Relaxed point defects in NaO4Sr3Tl (R-3m)

Each is one defect in a periodic cell, named by the atoms that it adds and removes. Nearby atoms may have rearranged, and its site needn't be the most stable one. Unless it was free, the lattice is the bulk crystal's, which may come from another functional.

One interstitial Sr atom (Na16O64Sr49Tl16, charge +1, atomic moments summing to 0.5 μB), relaxed in r2SCAN+rVV10:
145
Lattice="7.3006 -6.3225 0 7.3006 6.3225 0 -1.8252 1.0538 27.1013" pbc="T T T"
Na 3.643 -2.109 0.768
Na 7.294 -2.11 0.769
Na 10.946 -2.11 0.768
Na 1.83 1.049 0.765
Na 9.133 1.05 0.767
Na 5.483 1.05 0.767
Na 12.785 1.051 0.765
Na 7.295 4.212 0.768
O 7.303 -4.22 1.633
O 1.819 -1.057 1.63
O 5.471 -1.058 1.632
O 9.121 -1.058 1.633
O 12.773 -1.057 1.629
O 3.652 2.103 1.629
O 7.303 2.103 1.63
O 10.954 2.104 1.63
Sr 5.471 -3.169 3.084
Sr 9.127 -3.17 3.084
Sr -0.003 -0.013 3.087
Sr 3.643 -0.005 3.078
Sr 7.298 -0.002 3.089
Sr 10.955 -0.006 3.078
Sr 5.476 3.157 3.089
Sr 9.122 3.157 3.089
O 3.64 -2.116 4.571
O 7.299 -2.122 4.571
O 10.957 -2.116 4.571
O 1.828 1.042 4.574
O 9.132 1.05 4.573
O 12.765 1.043 4.574
O 5.461 1.051 4.574
O 7.298 4.211 4.582
Sr 7.296 -4.252 6
Sr 1.824 -1.06 6.042
Sr 5.455 -1.059 5.997
Sr 9.142 -1.06 5.998
Sr 3.648 2.098 6.042
Sr 7.297 2.102 6.028
Sr 10.943 2.098 6.042
Sr 5.471 5.263 6.039
O 5.456 -3.174 7.504
O 9.133 -3.175 7.505
O -0.006 0.01 7.531
O 3.652 -0.033 7.54
O 7.297 -0.025 7.481
O 10.94 -0.034 7.54
O 5.469 3.161 7.535
O 9.121 3.158 7.537
Sr 7.295 -2.131 8.776
Sr 3.653 -2.151 9.004
Sr 10.939 -2.152 9.003
Sr 5.505 1.024 8.978
Sr 9.088 1.021 8.979
Sr 1.828 1.06 9.007
Sr 12.763 1.061 9.007
Sr 7.296 4.246 8.968
O 3.731 1.975 10.334
O 10.857 1.978 10.333
O 7.296 2.193 10.315
O 7.29 -4.153 10.412
O 1.847 -0.998 10.426
O 5.441 5.323 10.425
O 9.028 -1.152 10.465
O 5.567 -1.142 10.461
Sr 7.294 -2.232 11.852
Tl 3.918 -0.21 11.874
Tl 10.675 -0.22 11.877
Tl 0.003 0.325 11.944
Tl 5.698 3.677 12.067
Tl 8.901 3.671 12.06
Tl 7.297 0.896 12.17
Tl 4.523 -3.648 12.261
Tl 2.773 2.684 12.262
Tl 3.646 -2.075 15.249
Tl 1.821 1.025 15.215
Tl 12.787 1.025 15.218
Tl 5.464 1.084 15.218
Tl 9.143 1.086 15.217
Tl 7.306 4.247 15.241
Tl 7.306 -2.091 15.276
Tl 3.667 4.248 15.252
O 7.307 -4.166 16.665
O 5.532 -1.063 16.684
O 9.082 -1.063 16.684
O 1.828 -1.048 16.733
O 3.655 2.11 16.686
O 7.308 2.109 16.68
O 10.958 2.11 16.686
O 5.487 5.274 16.734
Sr 5.479 -3.167 18.122
Sr 0.007 0.008 18.125
Sr 3.664 0 18.119
Sr 7.307 0.01 18.132
Sr 10.951 -0.001 18.118
Sr 1.836 3.156 18.123
Sr 5.486 3.162 18.12
Sr 9.13 3.163 18.122
O 3.663 -2.11 19.561
O 7.308 -2.112 19.568
O 1.836 1.053 19.563
O 5.483 1.054 19.57
O 9.134 1.052 19.568
O 12.779 1.054 19.565
O 3.657 4.213 19.562
O 7.308 4.217 19.568
Sr 7.308 -4.219 21.063
Sr 1.835 -1.058 21.058
Sr 5.479 -1.058 21.064
Sr 9.136 -1.06 21.063
Sr 3.652 2.104 21.064
Sr 7.31 2.108 21.067
Sr 10.955 2.105 21.064
Sr 5.481 5.266 21.061
O 5.484 -3.168 22.513
O 0.008 -0.004 22.51
O 3.655 -0.004 22.515
O 7.308 -0.006 22.511
O 10.958 -0.003 22.513
O 1.827 3.157 22.517
O 5.479 3.155 22.511
O 9.133 3.159 22.516
Sr 3.657 -2.111 23.999
Sr 7.304 -2.11 24.002
Sr 1.829 1.049 24.001
Sr 5.48 1.049 24
Sr 9.13 1.049 24
Sr 12.781 1.048 24
Sr 3.657 4.212 23.998
Sr 7.303 4.212 23.998
O 1.825 -1.058 25.458
O 5.475 -1.057 25.46
O 9.126 -1.057 25.458
O 0.006 2.105 25.459
O 3.657 2.104 25.459
O 7.307 2.104 25.458
O 10.958 2.105 25.459
O 5.475 5.265 25.459
Na 5.483 -3.162 26.322
Na -0.006 -0.004 26.322
Na 3.644 -0.003 26.323
Na 7.295 -0.004 26.323
Na 10.945 -0.004 26.322
Na 1.832 3.159 26.323
Na 5.483 3.16 26.322
Na 9.132 3.159 26.323

One interstitial Tl atom (Na16O64Sr48Tl17, charge +3), relaxed in r2SCAN+rVV10:
145
Lattice="7.3006 -6.3225 0 7.3006 6.3225 0 -1.8252 1.0538 27.1013" pbc="T T T"
Na 3.644 -2.107 0.77
Na 7.294 -2.106 0.77
Na 10.945 -2.106 0.769
Na 1.835 1.054 0.768
Na 5.484 1.055 0.769
Na 9.135 1.054 0.769
Na 12.786 1.054 0.769
Na 7.295 4.216 0.769
O 7.305 -4.214 1.643
O 1.821 -1.052 1.642
O 5.471 -1.052 1.645
O 9.122 -1.052 1.645
O 12.772 -1.052 1.644
O 3.654 2.11 1.644
O 7.304 2.109 1.643
O 10.955 2.109 1.643
Sr 5.476 -3.16 3.079
Sr 9.124 -3.159 3.076
Sr 0.001 0 3.078
Sr 3.648 0.001 3.079
Sr 7.299 0.005 3.079
Sr 10.954 0.004 3.08
Sr 5.477 3.164 3.081
Sr 9.124 3.162 3.079
O 3.649 -2.104 4.596
O 7.301 -2.101 4.604
O 10.947 -2.102 4.604
O 1.823 1.054 4.602
O 5.474 1.058 4.601
O 9.125 1.06 4.606
O 12.775 1.059 4.602
O 7.303 4.22 4.599
Sr 7.304 -4.21 5.998
Sr 1.828 -1.063 6.015
Sr 5.465 -1.049 6.011
Sr 9.124 -1.044 6.004
Sr 3.645 2.11 5.997
Sr 7.294 2.119 6.012
Sr 10.954 2.12 6.014
Sr 5.482 5.273 6.008
O 5.472 -3.15 7.569
O 9.124 -3.176 7.552
O -0.001 -0.017 7.571
O 3.647 -0.016 7.573
O 7.283 0.027 7.562
O 10.965 0.027 7.562
O 5.475 3.173 7.568
O 9.123 3.182 7.598
Sr 7.304 -2.086 8.911
Sr 10.945 -2.086 8.911
Sr 1.823 1.011 8.929
Sr 5.432 1.081 8.931
Sr 9.125 1.061 8.932
Sr 12.817 1.081 8.932
Sr 3.657 -2.109 8.999
Sr 7.291 4.215 9
O 7.372 -4.188 10.447
O 9.125 -1.044 10.353
O 3.578 2.136 10.446
O 1.826 -1.085 10.499
O 5.508 -1.003 10.452
O 7.245 2.074 10.468
O 11.005 2.074 10.47
O 5.441 5.319 10.451
Tl 9.126 -3.248 11.66
Tl 7.181 0.087 11.7
Tl 11.071 0.085 11.7
Tl 0.041 -0.027 11.948
Tl 9.123 3.124 11.95
Tl 5.562 -3.111 11.953
Tl 3.612 -0.029 11.951
Tl 5.389 3.21 11.951
Tl 9.126 -1.052 13.55
Tl 3.612 -2.079 15.149
Tl 5.564 1.006 15.149
Tl 12.691 1.003 15.147
Tl 7.341 4.246 15.147
Tl 1.829 1.092 15.15
Tl 7.182 -2.19 15.398
Tl 9.127 1.142 15.439
Tl 3.771 4.13 15.397
O 7.248 -4.178 16.628
O 5.512 -1.104 16.648
O 1.827 -1.022 16.601
O 3.709 2.143 16.63
O 5.445 5.218 16.646
O 9.128 -1.062 16.747
O 7.375 2.081 16.653
O 10.881 2.082 16.651
Sr -0.006 0.003 18.098
Sr 3.663 0.003 18.097
Sr 5.435 -3.188 18.167
Sr 7.306 -0.018 18.188
Sr 10.95 -0.019 18.186
Sr 5.522 3.134 18.168
Sr 1.829 3.153 18.166
Sr 9.129 3.204 18.17
O 3.651 -2.088 19.527
O 7.29 -2.135 19.536
O 1.829 1.034 19.5
O 5.476 1.043 19.532
O 12.782 1.044 19.531
O 9.13 1.069 19.547
O 3.669 4.19 19.537
O 7.308 4.234 19.527
Sr 7.3 -4.227 21.088
Sr 5.471 -1.058 21.091
Sr 9.128 -1.062 21.098
Sr 1.827 -1.041 21.088
Sr 3.655 2.096 21.088
Sr 7.308 2.104 21.103
Sr 10.948 2.106 21.104
Sr 5.488 5.265 21.091
O 5.478 -3.166 22.499
O 0.002 -0.003 22.504
O 3.654 -0.004 22.503
O 7.305 -0.004 22.496
O 10.954 -0.005 22.495
O 1.827 3.157 22.495
O 5.478 3.157 22.498
O 9.127 3.164 22.497
Sr 3.651 -2.107 24.021
Sr 7.3 -2.11 24.02
Sr 1.827 1.053 24.019
Sr 5.476 1.053 24.021
Sr 9.128 1.051 24.022
Sr 12.777 1.053 24.022
Sr 3.655 4.212 24.021
Sr 7.303 4.216 24.022
O 1.823 -1.054 25.458
O 5.472 -1.054 25.457
O 9.123 -1.055 25.456
O 0.005 2.107 25.457
O 3.656 2.107 25.457
O 7.307 2.106 25.456
O 10.955 2.107 25.457
O 5.473 5.268 25.457
Na 5.482 -3.162 26.331
Na -0.008 0.001 26.332
Na 3.642 0.001 26.333
Na 7.292 -0.001 26.332
Na 10.943 -0.001 26.332
Na 1.832 3.161 26.331
Na 5.483 3.161 26.331
Na 9.132 3.161 26.332

One interstitial Tl atom (Na16O64Sr48Tl17, charge +1), relaxed in r2SCAN+rVV10:
145
Lattice="7.3006 -6.3225 0 7.3006 6.3225 0 -1.8252 1.0538 27.1013" pbc="T T T"
Na 3.645 -2.106 0.769
Na 7.294 -2.106 0.769
Na 10.946 -2.106 0.769
Na 1.834 1.054 0.769
Na 5.485 1.054 0.768
Na 9.135 1.053 0.768
Na 12.784 1.053 0.768
Na 7.295 4.216 0.769
O 7.304 -4.214 1.626
O 1.821 -1.053 1.629
O 5.472 -1.052 1.629
O 9.122 -1.053 1.628
O 12.773 -1.053 1.629
O 3.654 2.109 1.628
O 7.305 2.108 1.627
O 10.954 2.108 1.628
Sr 5.476 -3.161 3.077
Sr 9.123 -3.16 3.076
Sr 0 0.003 3.077
Sr 3.65 0.001 3.076
Sr 7.301 0.002 3.08
Sr 10.951 0.002 3.08
Sr 5.477 3.161 3.077
Sr 9.125 3.161 3.076
O 3.652 -2.108 4.555
O 7.302 -2.102 4.561
O 10.948 -2.105 4.558
O 1.825 1.055 4.56
O 5.474 1.057 4.561
O 9.125 1.057 4.565
O 12.774 1.058 4.562
O 7.299 4.216 4.558
Sr 7.303 -4.208 5.996
Sr 1.828 -1.063 5.996
Sr 5.475 -1.053 6.005
Sr 9.128 -1.05 6.012
Sr 3.648 2.116 5.998
Sr 7.3 2.111 6.008
Sr 10.949 2.113 6.009
Sr 5.472 5.269 6.004
O 9.124 -3.164 7.506
O 5.483 -3.149 7.497
O 0.006 -0.007 7.483
O 3.643 -0.005 7.485
O 7.301 0.004 7.507
O 10.949 0.006 7.508
O 5.469 3.174 7.497
O 9.124 3.163 7.506
Sr 3.647 -2.108 8.948
Sr 1.825 1.022 8.907
Sr 5.448 1.072 8.901
Sr 12.806 1.071 8.901
Sr 7.315 -2.096 8.956
Sr 10.939 -2.096 8.954
Sr 9.125 1.054 8.959
Sr 7.306 4.215 8.951
O 7.31 -4.242 10.342
O 5.455 -1.038 10.347
O 3.645 2.081 10.341
O 7.264 2.124 10.347
O 10.989 2.123 10.345
O 5.497 5.285 10.347
O 1.827 -1.055 10.408
O 9.128 -1.044 10.395
Tl 9.13 -3.397 11.714
Tl 7.094 0.138 11.727
Tl 11.161 0.137 11.726
Tl 5.511 -3.135 11.892
Tl 0.019 -0.031 11.888
Tl 3.638 -0.034 11.889
Tl 5.448 3.19 11.89
Tl 9.131 3.16 11.889
Tl 9.127 -1.054 13.55
Tl 3.632 -2.076 15.208
Tl 5.505 1.025 15.211
Tl 12.743 1.028 15.21
Tl 1.82 1.057 15.209
Tl 7.316 4.251 15.21
Tl 7.094 -2.242 15.373
Tl 9.122 1.289 15.386
Tl 3.858 4.078 15.372
O 9.126 -1.06 16.706
O 1.826 -1.05 16.693
O 7.265 -4.228 16.753
O 5.455 -1.071 16.752
O 3.688 2.092 16.753
O 7.308 2.136 16.757
O 10.943 2.137 16.757
O 5.498 5.252 16.751
Sr 0.002 0.004 18.148
Sr 7.312 -0.009 18.144
Sr 10.941 -0.008 18.143
Sr 1.826 3.162 18.14
Sr 5.45 -3.179 18.197
Sr 3.65 0.003 18.15
Sr 5.505 3.144 18.197
Sr 9.126 3.193 18.193
O 3.647 -2.101 19.614
O 7.303 -2.11 19.593
O 5.485 1.045 19.602
O 12.771 1.044 19.602
O 1.827 1.052 19.593
O 9.128 1.056 19.594
O 3.653 4.212 19.59
O 7.308 4.224 19.615
Sr 7.302 -4.218 21.091
Sr 9.13 -1.06 21.088
Sr 1.828 -1.046 21.104
Sr 5.478 -1.048 21.093
Sr 3.653 2.105 21.091
Sr 7.303 2.101 21.102
Sr 10.951 2.1 21.103
Sr 5.474 5.272 21.095
O 5.477 -3.159 22.537
O 0.002 0 22.543
O 3.653 0.001 22.544
O 7.307 -0.004 22.54
O 10.95 -0.003 22.541
O 1.827 3.157 22.535
O 5.478 3.162 22.538
O 9.127 3.159 22.539
Sr 3.65 -2.109 24.024
Sr 7.303 -2.109 24.021
Sr 1.826 1.054 24.025
Sr 5.476 1.055 24.021
Sr 9.127 1.054 24.025
Sr 12.778 1.056 24.02
Sr 3.651 4.214 24.02
Sr 7.304 4.214 24.024
O 1.823 -1.053 25.473
O 5.473 -1.054 25.471
O 9.123 -1.054 25.473
O 0.005 2.107 25.473
O 3.655 2.108 25.472
O 7.305 2.107 25.473
O 10.956 2.107 25.473
O 5.473 5.269 25.471
Na 5.482 -3.162 26.331
Na -0.008 0 26.332
Na 3.643 0.001 26.333
Na 7.292 0 26.333
Na 10.944 0 26.333
Na 1.832 3.161 26.332
Na 5.482 3.161 26.331
Na 9.132 3.161 26.331

One interstitial Tl atom (Na16O64Sr48Tl17, charge +2, atomic moments summing to 0.8 μB), relaxed in r2SCAN+rVV10:
145
Lattice="7.3006 -6.3225 0 7.3006 6.3225 0 -1.8252 1.0538 27.1013" pbc="T T T"
Na 3.644 -2.107 0.769
Na 7.294 -2.106 0.768
Na 10.945 -2.106 0.768
Na 1.835 1.054 0.768
Na 5.484 1.054 0.768
Na 9.135 1.053 0.767
Na 12.785 1.054 0.767
Na 7.295 4.216 0.768
O 7.305 -4.214 1.633
O 1.821 -1.052 1.634
O 5.472 -1.052 1.634
O 9.122 -1.052 1.634
O 12.771 -1.053 1.634
O 3.654 2.109 1.635
O 7.304 2.108 1.633
O 10.955 2.108 1.634
Sr 5.476 -3.159 3.076
Sr 9.123 -3.157 3.075
Sr -0.001 0 3.076
Sr 3.65 -0.001 3.076
Sr 7.3 0.002 3.078
Sr 10.952 0.001 3.079
Sr 5.478 3.164 3.077
Sr 9.124 3.161 3.073
O 3.648 -2.108 4.572
O 7.3 -2.101 4.581
O 10.948 -2.105 4.579
O 1.823 1.054 4.575
O 5.473 1.058 4.578
O 9.125 1.06 4.582
O 12.773 1.059 4.578
O 7.303 4.218 4.577
Sr 7.304 -4.211 5.991
Sr 1.829 -1.06 6.004
Sr 5.467 -1.051 6.003
Sr 9.126 -1.046 6.004
Sr 3.644 2.111 5.993
Sr 7.296 2.114 6.007
Sr 10.952 2.116 6.009
Sr 5.478 5.272 6.001
O 5.479 -3.15 7.531
O 9.123 -3.17 7.528
O 0.001 -0.011 7.524
O 3.646 -0.009 7.527
O 7.291 0.015 7.532
O 10.957 0.016 7.533
O 5.469 3.174 7.53
O 9.122 3.171 7.553
Sr 7.308 -2.09 8.931
Sr 10.942 -2.09 8.93
Sr 1.824 1.013 8.915
Sr 5.437 1.077 8.916
Sr 9.125 1.055 8.943
Sr 12.813 1.076 8.916
Sr 3.654 -2.106 8.971
Sr 7.295 4.217 8.975
O 7.339 -4.216 10.389
O 1.826 -1.07 10.45
O 5.48 -1.02 10.398
O 9.126 -1.046 10.374
O 3.61 2.108 10.388
O 7.254 2.1 10.403
O 10.995 2.1 10.403
O 5.47 5.302 10.397
Tl 9.126 -3.319 11.68
Tl 7.141 0.109 11.705
Tl 11.115 0.11 11.705
Tl 5.534 -3.128 11.92
Tl 0.03 -0.026 11.914
Tl 3.623 -0.028 11.916
Tl 9.126 3.143 11.918
Tl 5.417 3.196 11.918
Tl 9.127 -1.053 13.55
Tl 3.622 -2.079 15.184
Tl 5.535 1.02 15.182
Tl 12.72 1.022 15.182
Tl 1.826 1.074 15.181
Tl 7.33 4.246 15.183
Tl 7.14 -2.216 15.393
Tl 9.127 1.212 15.42
Tl 3.811 4.107 15.393
O 7.258 -4.204 16.696
O 5.483 -1.087 16.702
O 9.128 -1.06 16.727
O 1.827 -1.036 16.651
O 3.698 2.117 16.695
O 7.343 2.109 16.71
O 10.913 2.111 16.711
O 5.472 5.236 16.701
Sr -0.004 0.001 18.125
Sr 3.659 0.002 18.125
Sr 5.441 -3.184 18.184
Sr 7.31 -0.015 18.169
Sr 10.947 -0.014 18.169
Sr 5.516 3.138 18.183
Sr 1.828 3.159 18.156
Sr 9.128 3.201 18.185
O 1.829 1.044 19.546
O 3.65 -2.095 19.574
O 7.297 -2.122 19.566
O 5.483 1.044 19.571
O 12.776 1.044 19.571
O 9.129 1.062 19.571
O 3.662 4.201 19.566
O 7.308 4.228 19.574
Sr 7.302 -4.22 21.092
Sr 5.474 -1.056 21.098
Sr 9.128 -1.06 21.097
Sr 1.827 -1.046 21.098
Sr 3.653 2.102 21.092
Sr 7.309 2.105 21.107
Sr 10.947 2.104 21.108
Sr 5.484 5.267 21.097
O 5.477 -3.166 22.521
O 0.004 0 22.525
O 3.653 -0.001 22.524
O 7.305 -0.003 22.52
O 10.954 -0.004 22.52
O 1.828 3.158 22.519
O 5.478 3.157 22.521
O 9.127 3.163 22.525
Sr 3.653 -2.106 24.024
Sr 7.301 -2.108 24.021
Sr 1.827 1.054 24.025
Sr 5.475 1.052 24.023
Sr 9.128 1.05 24.024
Sr 12.779 1.052 24.024
Sr 3.654 4.214 24.022
Sr 7.302 4.217 24.024
O 1.823 -1.055 25.467
O 5.473 -1.054 25.466
O 9.123 -1.055 25.466
O 0.005 2.108 25.466
O 3.655 2.108 25.466
O 7.306 2.107 25.465
O 10.956 2.107 25.465
O 5.473 5.268 25.466
Na 5.482 -3.162 26.332
Na -0.008 0.001 26.333
Na 3.642 0.001 26.333
Na 7.293 0 26.332
Na 10.943 0 26.332
Na 1.832 3.161 26.333
Na 5.483 3.16 26.331
Na 9.133 3.16 26.332

O in place of one Sr atom (Na16O65Sr47Tl16, charge -2), loosely relaxed in r2SCAN+rVV10:
144
Lattice="7.3006 -6.3225 0 7.3006 6.3225 0 -1.8252 1.0538 27.1013" pbc="T T T"
Na 10.731 -2.253 0.64
Na 3.706 -2.165 0.779
Na 7.272 -2.072 0.758
Na 5.531 1.114 0.783
Na 9.157 1.092 0.819
Na 12.924 0.976 0.933
Na 7.301 4.363 0.938
O 12.479 -1.217 1.209
O 5.491 -1.005 1.61
O 9.103 -1.029 1.607
O 11.014 2.059 1.643
O 7.334 2.154 1.644
O 7.287 -4.078 1.666
O 1.938 -1.158 1.661
O 3.746 2.143 1.694
O 13.223 -0.8 2.437
Sr 9.134 -3.229 3.016
Sr 3.607 0.033 2.988
Na 0.448 0.25 2.951
Sr 5.501 -3.2 3.125
Sr 7.312 -0.004 3.107
Sr 10.988 -0.002 3.117
Sr 5.517 3.185 3.13
Sr 9.124 3.216 3.137
O 3.662 -2.077 4.622
O 7.316 -2.083 4.611
O 10.971 -2.101 4.608
O 9.149 1.024 4.608
O 1.899 1.106 4.631
O 5.517 1.059 4.612
O 12.696 1.181 4.741
O 7.383 4.088 4.75
Sr 5.559 5.321 5.925
Sr 7.321 -4.219 5.994
Sr 9.163 -1.071 6.033
Sr 1.829 -1.017 5.994
Sr 5.473 -1.045 6.035
Sr 3.686 2.12 6.027
Sr 7.328 2.085 6.079
Sr 10.936 2.137 6.072
O 9.152 -3.151 7.586
O 5.493 -3.133 7.597
O 0.028 0.023 7.567
O 3.674 0.013 7.591
O 7.329 -0.013 7.604
O 10.961 0.009 7.591
O 5.499 3.168 7.591
O 9.144 3.176 7.628
Sr 3.669 -2.089 9.014
Sr 7.32 -2.105 9.004
Sr 10.989 -2.092 8.987
Sr 1.846 1.071 8.997
Sr 5.497 1.064 9.013
Sr 9.149 1.063 9.027
Sr 12.802 1.065 8.98
Sr 7.318 4.237 8.989
O 7.324 -4.211 10.454
O 1.844 -1.031 10.459
O 5.5 -1.039 10.472
O 9.153 -1.05 10.466
O 3.673 2.12 10.458
O 7.32 2.127 10.465
O 10.981 2.117 10.461
O 5.499 5.289 10.453
Tl 5.502 -3.155 11.921
Tl 9.156 -3.147 11.922
Tl 0.024 0.021 11.914
Tl 3.666 0.02 11.929
Tl 7.324 0.009 11.931
Tl 10.988 0.012 11.922
Tl 5.501 3.184 11.921
Tl 9.148 3.185 11.921
Tl 3.669 -2.108 15.118
Tl 7.319 -2.109 15.122
Tl 1.841 1.055 15.119
Tl 5.493 1.057 15.117
Tl 9.146 1.056 15.118
Tl 12.798 1.054 15.12
Tl 3.669 4.216 15.117
Tl 7.319 4.219 15.118
O 7.32 -4.214 16.632
O 1.841 -1.049 16.627
O 5.493 -1.05 16.627
O 9.145 -1.048 16.628
O 3.671 2.111 16.627
O 7.318 2.11 16.626
O 10.969 2.111 16.629
O 5.495 5.275 16.627
Sr 5.494 -3.157 18.031
Sr 0.018 0.001 18.04
Sr 3.667 0.003 18.031
Sr 7.319 0.004 18.035
Sr 10.973 0.002 18.036
Sr 1.845 3.166 18.03
Sr 5.495 3.169 18.028
Sr 9.143 3.167 18.029
O 3.668 -2.104 19.5
O 7.32 -2.106 19.5
O 1.848 1.06 19.5
O 5.495 1.068 19.498
O 9.144 1.065 19.5
O 12.794 1.059 19.506
O 3.672 4.217 19.504
O 7.317 4.218 19.508
Sr 7.324 -4.213 21.01
Sr 1.851 -1.05 21.016
Sr 5.495 -1.04 21.008
Sr 9.141 -1.044 21.004
Sr 3.668 2.11 21.009
Sr 7.317 2.122 21.016
Sr 10.968 2.114 21.014
Sr 5.486 5.273 21.024
O 5.484 -3.144 22.42
O 0.028 -0.011 22.428
O 1.859 3.172 22.431
O 3.688 0.003 22.463
O 7.316 0.03 22.457
O 10.942 -0.005 22.465
O 5.486 3.169 22.475
O 9.145 3.173 22.47
Sr 3.708 -2.122 24.029
Sr 7.313 -2.106 23.973
Sr 1.845 1.048 23.954
Sr 5.488 1.083 23.987
Sr 9.128 1.082 23.957
Sr 12.802 1.06 23.952
Sr 3.627 4.185 24.015
Sr 7.327 4.268 24.039
O 0.019 2.096 25.202
O 9.078 -1.065 25.393
O 1.856 -1.041 25.439
O 5.501 -1.044 25.429
O 7.322 2.147 25.431
O 11.012 2.107 25.41
O 5.503 5.316 25.417
O 3.657 2.123 25.451
Na 10.927 -0.012 26.167
Na 3.659 0.025 26.333
Na 7.278 0.067 26.311
Na 9.215 3.121 26.368
Na 5.508 3.261 26.374
Na 5.703 -3.272 26.491
Na 0.024 0.212 26.491
Na 1.628 2.914 26.508

O in place of one Sr atom (Na16O65Sr47Tl16, charge -4), relaxed in r2SCAN+rVV10:
144
Lattice="7.3006 -6.3225 0 7.3006 6.3225 0 -1.8252 1.0538 27.1013" pbc="T T T"
Na 3.645 -2.107 0.778
Na 7.293 -2.11 0.779
Na 10.953 -2.108 0.779
Na 1.835 1.057 0.777
Na 5.486 1.056 0.777
Na 9.135 1.055 0.779
Na 12.785 1.058 0.778
Na 7.301 4.217 0.776
O 7.303 -4.214 1.673
O 5.471 -1.051 1.674
O 9.122 -1.054 1.675
O 1.823 -1.049 1.674
O 12.776 -1.05 1.674
O 3.655 2.109 1.673
O 7.304 2.11 1.672
O 10.954 2.11 1.674
Sr 9.122 -3.161 3.149
Sr -0.002 0.006 3.149
Sr 3.65 0.004 3.148
Sr 7.298 0.004 3.15
Sr 10.947 0.003 3.148
Sr 5.475 3.164 3.149
Sr 9.12 3.162 3.148
Sr 5.473 -3.159 3.152
O 3.645 -2.106 4.604
O 7.297 -2.103 4.61
O 10.944 -2.106 4.604
O 1.822 1.06 4.609
O 5.472 1.058 4.608
O 9.119 1.059 4.608
O 12.768 1.059 4.607
O 7.297 4.219 4.609
Sr 7.292 -4.209 6.139
Sr 1.825 -1.051 6.135
Sr 5.468 -1.054 6.144
Sr 9.117 -1.052 6.146
Sr 3.648 2.115 6.137
Sr 7.292 2.114 6.136
Sr 10.94 2.116 6.137
Sr 5.46 5.27 6.133
O 5.461 -3.156 7.548
O 9.122 -3.157 7.547
O -0.009 -0.001 7.527
O 3.65 0.002 7.547
O 7.291 0.003 7.548
O 10.934 0.002 7.546
O 5.464 3.173 7.547
O 9.118 3.172 7.545
Sr 3.65 -2.106 9.14
Sr 7.291 -2.126 9.147
Sr 10.931 -2.105 9.142
Sr 1.833 1.055 9.115
Sr 5.479 1.063 9.13
Sr 9.104 1.065 9.129
Sr 12.751 1.054 9.113
Sr 7.292 4.245 9.108
O 7.291 -4.281 10.361
O 1.823 -1.042 10.435
O 5.478 -1.042 10.431
O 9.099 -1.039 10.423
O 3.654 2.1 10.438
O 10.935 2.102 10.434
O 7.289 2.171 10.399
O 5.46 5.28 10.434
Tl -0.008 0.049 12.01
Tl 5.477 -3.175 12.11
Tl 9.109 -3.175 12.112
Tl 3.656 0.029 12.072
Tl 7.292 0.016 12.057
Tl 10.92 0.029 12.062
Tl 5.493 3.195 12.057
Tl 9.09 3.192 12.056
Tl 3.867 -2.24 15.074
Tl 7.303 -1.868 15.056
Tl 12.837 0.863 15.133
Tl 3.417 4.066 15.067
Tl 1.655 0.972 15.158
Tl 5.425 1.101 15.222
Tl 9.164 1.099 15.219
Tl 7.331 4.341 15.152
O -0.03 -0.007 16.248
O 7.345 -3.6 16.404
O 2.318 -1.382 16.384
O 4.955 4.944 16.371
O 5.498 -0.963 16.673
O 9.109 -0.943 16.669
O 3.665 2.06 16.732
O 7.307 2.078 16.73
O 10.965 2.053 16.722
Sr 5.533 -3.235 17.971
Sr 3.562 -0.028 17.999
Sr 11.039 -0.023 18.01
Sr 1.818 3.114 17.993
Sr 5.519 3.233 18.006
Sr 9.107 3.217 18.013
Sr 7.304 -0.005 18.061
O 3.628 -2.089 19.591
O 7.314 -2.126 19.593
O 5.494 1.018 19.608
O 9.126 1.016 19.612
O 3.692 4.237 19.594
O 12.652 1.15 19.687
O 1.971 1.155 19.69
O 7.312 4.049 19.698
Sr 7.308 -4.263 20.882
Sr 1.778 -1.008 20.886
Sr 5.543 5.313 20.887
Sr 5.463 -1.083 20.965
Sr 9.156 -1.078 20.974
Sr 3.72 2.128 20.983
Sr 7.308 2.06 21.01
Sr 10.911 2.13 20.98
O 0.01 0.007 22.535
O 5.477 -3.152 22.57
O 3.675 -0.007 22.566
O 7.311 -0.033 22.576
O 10.948 -0.006 22.567
O 1.845 3.17 22.569
O 5.496 3.161 22.597
O 9.127 3.157 22.592
Sr 3.646 -2.101 23.94
Sr 7.313 -2.125 23.935
Sr 1.84 1.055 23.914
Sr 12.782 1.056 23.917
Sr 3.671 4.221 23.942
Sr 7.315 4.22 23.93
Sr 5.491 1.043 23.96
Sr 9.13 1.043 23.962
O 5.481 -1.054 25.502
O 9.138 -1.053 25.504
O 1.83 -1.048 25.494
O 0.014 2.105 25.484
O 3.664 2.104 25.491
O 7.313 2.098 25.502
O 10.963 2.106 25.491
O 5.489 5.275 25.493
Na 5.488 -3.165 26.277
Na 0.009 0.01 26.28
Na 3.648 0.002 26.286
Na 7.306 -0.014 26.306
Na 10.965 0.006 26.287
Na 1.839 3.158 26.278
Na 5.491 3.162 26.279
Na 9.137 3.162 26.279
